Relaxed crystal structures

ZnP2 (P43212), relaxed in r2SCAN:
{"group": "P4_32_12", "cell": {"a": 5.801, "c": 6.235}, "sites": [["Zn", "4a", 0.0656, 0.0656, 0], ["P", "8b", 0.1507, 0.3807, 0.2374]]}

CuAlP4 (P43), relaxed in r2SCAN:
{"group": "P4_3", "cell": {"a": 5.003, "c": 18.156}, "sites": [["Cu", "4a", 0.1396, 0.8515, 0.1991], ["Al", "4a", 0.3363, 0.633, 0.802], ["P", "4a", 0.0108, 0.4907, 0.6287], ["P", "4a", 0.0191, 0.5302, 0.3775], ["P", "4a", 0.1753, 0.1822, 0.44], ["P", "4a", 0.7061, 0.6793, 0.5549]]}
